Relaxed structures: InP/In0.3125Al0.6875P on In0.6875Al0.3125P(001)

Each layer is strained to the substrate's lattice, and an alloy is one quasirandom cell.

Bulk In0.3125Al0.6875P, strained in its (001) plane (11 Al, 5 In and 16 P atoms), relaxed in r2SCAN+rVV10:
32
Lattice="8.136 0 0 0 8.136 0 0 0 10.8285" pbc="T T T"
In 0.004 4.103 0.681
Al 4.068 4.101 0.676
In 0.006 8.099 0.676
In 4.064 8.103 0.672
P 2.135 4.069 2.121
P 6.002 4.182 2.059
P 6.102 8.03 2.148
P 2.036 0.002 2.209
Al 2.051 2.05 3.467
In 6.087 2.057 3.468
Al 2.051 6.088 3.458
Al 6.086 6.086 3.462
P 8.126 6.088 4.742
P 4.079 6.102 4.767
P 0.1 2.042 4.851
P 3.967 2.034 4.878
Al 0 4.096 6.086
Al 4.067 4.098 6.09
Al 0 8.103 6.09
Al 4.067 8.105 6.095
P 2.034 4.178 7.33
P 6.089 0 7.415
P 6.101 4.066 7.389
P 2.043 8.027 7.357
In 2.053 2.05 8.721
Al 6.084 2.05 8.725
Al 2.048 6.086 8.718
Al 6.085 6.085 8.712
P 0.008 6.099 9.947
P 4.057 6.001 10.036
P 8.035 2.034 10.061
P 4.169 2.134 10.149

A superlattice of the two layers (15 Al, 33 In and 48 P atoms), relaxed in r2SCAN:
96
Lattice="8.136 0 0 0 8.136 0 0 0 34.3415" pbc="T T T"
In 0.025 4.089 0.824
In 4.045 4.091 0.84
In 0.024 8.114 0.782
In 4.046 8.114 0.83
P 6.107 4.07 2.304
P 2.021 8.118 2.336
P 6.115 8.133 2.285
P 2.03 4.086 2.356
In 2.03 2.029 3.82
In 6.106 2.029 3.801
In 6.106 6.106 3.808
In 2.03 6.107 3.855
P 4.074 2.031 5.312
P 8.131 2.033 5.319
P 4.081 6.104 5.327
P 8.123 6.103 5.334
In 4.072 0.003 6.824
In 8.131 0.003 6.826
In 4.072 4.064 6.823
In 8.131 4.064 6.826
P 2.034 0 8.322
P 6.102 0.001 8.328
P 2.033 4.067 8.325
P 6.102 4.066 8.332
In 2.03 2.031 9.826
In 6.105 2.031 9.828
In 2.031 6.104 9.827
In 6.105 6.104 9.829
P 4.069 2.029 11.32
P 8.134 2.023 11.336
P 4.068 6.106 11.326
P 8.135 6.112 11.341
In 4.071 0.003 12.829
In 4.071 4.064 12.813
In 8.131 4.064 12.824
In 8.131 0.003 12.864
P 2.054 0.011 14.348
P 2.038 4.056 14.306
P 6.096 4.063 14.325
P 6.08 0.004 14.367
In 2.06 2.054 15.846
In 2.059 6.082 15.803
In 6.073 6.082 15.844
In 6.073 2.054 15.86
P 0.005 2.035 17.314
P 0.02 6.102 17.275
P 4.06 2.142 17.415
P 4.042 5.993 17.376
In 0.027 4.085 18.784
Al 4.042 4.087 18.793
In 0.03 8.12 18.782
In 4.04 8.12 18.777
P 6.004 4.165 20.137
P 6.102 8.044 20.225
P 2.037 0.004 20.338
P 2.132 4.067 20.25
Al 6.086 6.087 21.529
Al 2.051 2.049 21.583
In 6.086 2.056 21.565
Al 2.051 6.089 21.568
P 8.116 6.088 22.827
P 0.095 2.043 22.949
P 4.089 6.101 22.852
P 3.972 2.035 22.977
Al 4.071 4.101 24.174
Al 8.132 4.098 24.169
Al 4.071 8.103 24.178
Al 8.132 8.102 24.173
P 2.034 4.18 25.403
P 2.043 8.026 25.429
P 6.089 0 25.493
P 6.102 4.067 25.468
In 2.054 2.05 26.789
Al 6.085 2.05 26.794
Al 2.048 6.087 26.784
Al 6.086 6.086 26.779
P 0.007 6.1 28.005
P 8.034 2.033 28.127
P 4.059 6.002 28.091
P 4.172 2.133 28.212
In 0.003 4.107 29.563
Al 4.072 4.105 29.552
In 0.004 8.095 29.562
In 4.068 8.098 29.553
P 5.999 4.193 30.938
P 2.14 4.073 30.983
P 6.101 8.02 31.037
P 2.04 0 31.08
Al 2.057 2.056 32.315
In 6.084 2.062 32.328
Al 2.056 6.084 32.318
Al 6.083 6.082 32.357
P 0.012 6.077 33.583
P 4.059 6.098 33.629
P 3.96 2.039 33.709
P 0.11 2.055 33.662
